Relaxed structures from a DFT study of one H2O molecule on free-standing monolayer h-BN with a ten-atom hole (two fused rings) whose 8 rim atoms each carry one H; the relaxed defect's two sides differ

They can include metastable forms, forms that only their symmetry keeps from distorting, and reference structures, such as a clean host or a free molecule. Many lattices were held, and may come from another functional. Learned potentials proposed many of the starting structures, and made any amorphous part.

A sheet (43 B, 10 H, 43 N and 1 O atoms), relaxed in r2SCAN+rVV10:
97
Lattice="14.9898 8.6544 0 -14.9898 8.6544 0 0 0 14" pbc="T T F"
H -0.899 1.916 5.712
H 12.883 8.477 5.715
N -3.147 1.818 5.883
B -1.912 2.544 5.851
B 11.832 9.04 5.852
B -4.399 2.541 6.01
N -1.882 3.962 5.985
N 10.619 8.305 5.984
H 0.633 3.015 6.093
N -4.383 3.975 6.069
N 0.625 4.022 6.118
B -3.132 4.694 6.063
B -0.624 4.693 6.075
N -3.127 6.131 6.14
N -0.629 6.135 6.146
N 9.364 6.133 6.141
B 10.615 6.849 6.074
N 8.117 8.298 6.135
B 9.36 9.021 6.06
N 9.357 10.463 6.067
N -3.17 14.757 6.123
H -2.293 15.253 6.102
N -6.875 3.97 6.209
B -5.631 4.696 6.166
B 1.875 4.693 6.218
N -5.624 6.134 6.218
N 1.876 6.136 6.233
N 6.87 6.133 6.22
B -4.376 6.854 6.199
B -1.876 6.855 6.167
B 0.624 6.853 6.214
B 5.621 6.855 6.24
B 8.117 6.853 6.161
N -4.375 8.294 6.241
N -1.876 8.294 6.228
N 5.621 8.297 6.238
B -3.126 9.015 6.246
B 6.867 9.018 6.195
N 6.866 10.46 6.217
B 8.108 11.185 6.165
N -4.375 12.617 6.234
B -5.622 13.343 6.21
B -3.126 13.34 6.225
N 3.129 3.966 6.305
N 5.623 3.97 6.322
B -8.123 4.691 6.312
B 4.377 4.693 6.299
B 6.872 4.69 6.266
N 4.374 6.134 6.265
B -6.873 6.854 6.301
B 3.123 6.856 6.264
N -6.872 8.296 6.324
N 0.623 8.294 6.27
N 3.123 8.296 6.29
B -5.625 9.015 6.284
B -0.626 9.014 6.276
B 1.873 9.016 6.314
B 4.371 9.019 6.285
N -5.623 10.457 6.286
N -3.125 10.455 6.271
N -0.626 10.455 6.334
N 4.371 10.459 6.329
B -6.871 11.18 6.306
B -4.375 11.177 6.265
B -1.875 11.173 6.309
B 5.618 11.181 6.303
N -6.87 12.623 6.261
N -1.87 12.618 6.317
H 2.114 1.943 6.444
B 3.148 2.54 6.412
N -8.116 6.131 6.358
B -8.122 9.016 6.39
N -8.118 10.461 6.371
N 1.872 10.456 6.381
B -9.365 11.182 6.39
B 0.624 11.175 6.402
B 3.122 11.182 6.398
N 5.624 12.618 6.361
B -0.626 13.314 6.427
N -10.598 6.12 6.54
B -9.364 6.851 6.463
N -9.364 8.296 6.477
N -10.617 10.467 6.479
N 0.617 12.617 6.493
N 3.124 12.617 6.484
B 4.376 13.339 6.467
H -0.626 14.507 6.463
B -10.622 9.012 6.57
B 1.876 13.348 6.58
B -11.845 6.84 6.685
N -11.815 8.264 6.737
N 1.927 14.756 6.743
H -12.703 8.737 6.834
H 14.456 8.954 6.844
H 1.073 15.288 6.844
O -14.811 8.558 7.366
H -0.054 0.066 8.288

A sheet (43 B, 10 H, 43 N and 1 O atoms), relaxed in r2SCAN+rVV10:
97
Lattice="14.9898 8.6544 0 -14.9898 8.6544 0 0 0 14" pbc="T T F"
H -13.866 8.584 5.778
H -14.603 8.685 5.815
H 12.781 7.527 6.57
O 12.926 8.457 6.784
H -0.909 1.955 7.313
B 11.803 9.067 7.291
B -1.923 2.573 7.431
N -3.16 1.851 7.451
H 0.599 3.063 7.512
B -4.404 2.565 7.63
N -1.904 3.998 7.575
N 0.604 4.067 7.583
B -0.649 4.731 7.624
N 10.6 8.33 7.623
H 2.093 1.983 7.734
N -4.397 4.003 7.707
N 3.109 4.005 7.725
B -3.149 4.724 7.682
B 1.852 4.733 7.685
N -0.651 6.172 7.736
B 9.348 9.051 7.711
N 9.343 10.494 7.7
B 3.129 2.579 7.759
N -6.891 4.001 7.82
N 5.603 4.005 7.808
B -5.645 4.724 7.79
B 4.356 4.73 7.775
B 6.851 4.726 7.824
N -5.642 6.164 7.832
N -3.147 6.165 7.769
N 1.855 6.174 7.761
N 4.353 6.17 7.795
N 6.848 6.168 7.809
N 9.341 6.167 7.822
B -4.394 6.885 7.827
B -1.898 6.888 7.793
B 0.601 6.888 7.788
B 3.102 6.892 7.808
B 5.6 6.891 7.815
B 8.095 6.889 7.801
B 10.586 6.894 7.822
N 5.602 8.332 7.843
N 8.101 8.331 7.793
B 6.851 9.052 7.827
N -10.639 10.502 7.827
N 6.85 10.492 7.84
B -9.385 11.218 7.832
B 8.096 11.214 7.79
B -8.14 4.722 7.876
N -10.625 6.158 7.947
N -8.136 6.164 7.888
B -9.385 6.885 7.911
B -6.891 6.886 7.868
N -11.848 8.303 7.936
N -9.387 8.33 7.891
N -6.891 8.328 7.879
N -4.395 8.327 7.877
N -1.898 8.328 7.879
N 0.602 8.329 7.874
N 3.102 8.332 7.866
H -12.721 8.805 7.933
B -10.641 9.05 7.884
B -8.141 9.05 7.877
B -5.644 9.048 7.886
B -3.147 9.046 7.906
B -0.648 9.046 7.917
B 1.852 9.049 7.903
B 4.351 9.052 7.876
N -8.139 10.495 7.863
N -5.643 10.491 7.898
N 4.351 10.493 7.915
B -6.892 11.214 7.875
B -4.397 11.21 7.932
B 5.601 11.213 7.891
N -6.892 12.658 7.86
N -4.398 12.652 7.935
N 5.603 12.653 7.91
B -5.645 13.379 7.878
B -11.875 6.881 7.967
N -3.147 10.488 7.959
N -0.649 10.488 7.995
N 1.851 10.49 7.964
B -1.899 11.204 8.016
B 0.602 11.206 8.011
B 3.102 11.214 7.96
N 3.102 12.653 7.989
B -3.155 13.373 8.028
B 1.853 13.381 8.027
B 4.355 13.374 7.951
N -3.202 14.801 8.026
N 1.897 14.801 8.013
H 1.027 15.31 8.015
N -1.898 12.65 8.085
N 0.595 12.651 8.063
B -0.65 13.341 8.113
H -0.652 14.537 8.171
H -2.344 15.292 8.222

A sheet (43 B, 10 H, 43 N and 1 O atoms), relaxed in r2SCAN+rVV10:
97
Lattice="14.9898 8.6544 0 -14.9898 8.6544 0 0 0 14" pbc="T T F"
H -0.896 1.912 5.716
H 12.887 8.475 5.717
B -1.909 2.541 5.839
B 11.835 9.038 5.84
N -3.144 1.816 5.87
B -4.397 2.539 5.984
N -4.381 3.974 6.038
N -1.881 3.961 5.96
B -3.131 4.693 6.03
B -0.622 4.692 6.041
B 10.616 6.848 6.044
N 10.62 8.304 5.962
B 9.361 9.02 6.032
N 9.358 10.462 6.039
H 0.636 3.015 6.066
N 0.627 4.021 6.086
B -5.63 4.695 6.129
N -3.126 6.13 6.099
N -0.628 6.134 6.104
N 9.364 6.132 6.107
B -1.875 6.854 6.122
B 8.118 6.852 6.125
N 8.118 8.297 6.101
B 8.109 11.184 6.13
N -3.169 14.756 6.09
H -2.293 15.252 6.072
N -6.874 3.969 6.171
B 1.877 4.692 6.182
B 6.873 4.689 6.227
N -5.623 6.133 6.178
N 1.877 6.136 6.19
N 4.375 6.133 6.223
N 6.871 6.132 6.181
B -4.375 6.853 6.156
B 0.625 6.852 6.169
B 3.125 6.855 6.22
B 5.622 6.854 6.199
N -4.374 8.293 6.196
N -1.875 8.293 6.179
N 0.624 8.293 6.22
N 3.124 8.296 6.243
N 5.622 8.296 6.196
B -5.624 9.014 6.241
B -3.124 9.014 6.198
B -0.624 9.013 6.225
B 4.372 9.018 6.24
B 6.868 9.017 6.157
N -5.622 10.456 6.244
N -3.124 10.454 6.223
N 6.867 10.459 6.178
B -4.374 11.176 6.221
N -6.87 12.622 6.222
N -4.374 12.616 6.192
B -5.621 13.342 6.171
B -3.125 13.338 6.184
N 3.13 3.966 6.27
N 5.624 3.969 6.283
B -8.122 4.69 6.27
B 4.378 4.692 6.259
N -8.115 6.13 6.315
B -6.872 6.853 6.26
N -6.871 8.295 6.283
B -8.121 9.015 6.35
B 1.874 9.016 6.264
N -8.117 10.46 6.331
N -0.625 10.454 6.281
N 1.873 10.455 6.329
N 4.371 10.458 6.282
B -6.87 11.179 6.266
B -1.874 11.172 6.259
B 3.123 11.181 6.348
B 5.619 11.18 6.259
N -1.869 12.616 6.27
N 5.624 12.618 6.315
H 2.115 1.944 6.419
B 3.149 2.54 6.38
B -9.363 6.85 6.42
N -9.363 8.295 6.436
N -10.616 10.466 6.442
B -9.364 11.181 6.352
B 0.625 11.174 6.351
N 0.618 12.616 6.441
N 3.125 12.617 6.434
B -0.625 13.313 6.379
B 4.377 13.339 6.419
H -0.625 14.506 6.416
N -10.598 6.119 6.493
B -10.621 9.011 6.53
B 1.876 13.347 6.53
B -11.845 6.839 6.638
N -11.814 8.263 6.693
N 1.928 14.755 6.695
H -12.702 8.736 6.791
H 1.074 15.286 6.796
H -0.531 0.317 6.855
O -14.805 8.551 7.353
H -0.013 0.058 8.284

A sheet (43 B, 8 H and 43 N atoms), relaxed in r2SCAN+rVV10:
94
Lattice="14.9898 8.6544 0 -14.9898 8.6544 0 0 0 14" pbc="T T F"
N -3.137 1.812 6.793
H -0.885 1.893 6.751
B -4.39 2.536 6.837
B -1.897 2.53 6.788
N -1.88 3.958 6.832
N 10.623 8.305 6.831
H 12.909 8.476 6.751
B 11.851 9.033 6.788
H 0.623 3.02 6.863
N -6.874 3.97 6.929
N -4.38 3.973 6.861
N 0.625 4.027 6.88
B -5.629 4.694 6.907
B -3.129 4.69 6.861
B -0.626 4.694 6.868
B 1.874 4.697 6.937
N -5.624 6.133 6.934
N -3.127 6.13 6.895
N -0.63 6.136 6.904
N 1.876 6.139 6.947
N 6.869 6.134 6.936
N 9.362 6.133 6.9
B -4.375 6.852 6.925
B -1.877 6.854 6.913
B 0.623 6.854 6.939
B 5.621 6.856 6.947
B 8.117 6.854 6.907
B 10.614 6.851 6.869
N -4.375 8.293 6.95
N -1.877 8.294 6.946
N 5.621 8.298 6.947
N 8.119 8.298 6.892
B 6.869 9.018 6.923
B 9.365 9.02 6.859
N 6.867 10.46 6.935
N 9.361 10.462 6.861
B 8.111 11.183 6.907
B -5.623 13.344 6.936
B -3.13 13.339 6.949
N -3.174 14.756 6.889
H -2.303 15.261 6.877
B 3.15 2.546 7.049
N 3.13 3.97 6.985
N 5.623 3.971 6.992
B -8.123 4.69 6.987
B 4.378 4.696 6.979
B 6.872 4.692 6.962
N -8.118 6.131 7.014
N 4.374 6.136 6.961
B -6.873 6.854 6.982
B 3.123 6.857 6.963
N -6.872 8.295 6.997
N 0.623 8.295 6.971
N 3.123 8.298 6.98
B -8.121 9.017 7.033
B -5.624 9.015 6.975
B -3.126 9.014 6.956
B -0.627 9.013 6.975
B 1.872 9.016 6.996
B 4.371 9.019 6.977
N -8.119 10.461 7.02
N -5.624 10.457 6.977
N -3.126 10.454 6.972
N -0.627 10.454 7.01
N 1.872 10.456 7.035
N 4.37 10.459 7.003
B -9.364 11.184 7.03
B -6.871 11.181 6.986
B -4.376 11.176 6.968
B -1.877 11.171 6.996
B 0.623 11.172 7.048
B 3.121 11.18 7.043
B 5.619 11.18 6.985
N -6.872 12.623 6.961
N -4.378 12.616 6.952
N -1.872 12.615 7.005
N 5.622 12.62 7.017
H 2.113 1.951 7.077
N -10.605 6.124 7.116
B -9.366 6.852 7.073
N -9.366 8.297 7.08
B -10.62 9.015 7.126
N -10.618 10.468 7.079
N 0.616 12.617 7.098
N 3.122 12.619 7.09
B -0.629 13.309 7.072
B 1.874 13.345 7.138
B 4.374 13.341 7.077
H -0.633 14.505 7.107
B -11.854 6.845 7.185
N -11.824 8.267 7.208
H -12.696 8.771 7.241
N 1.919 14.762 7.215
H 1.047 15.266 7.249
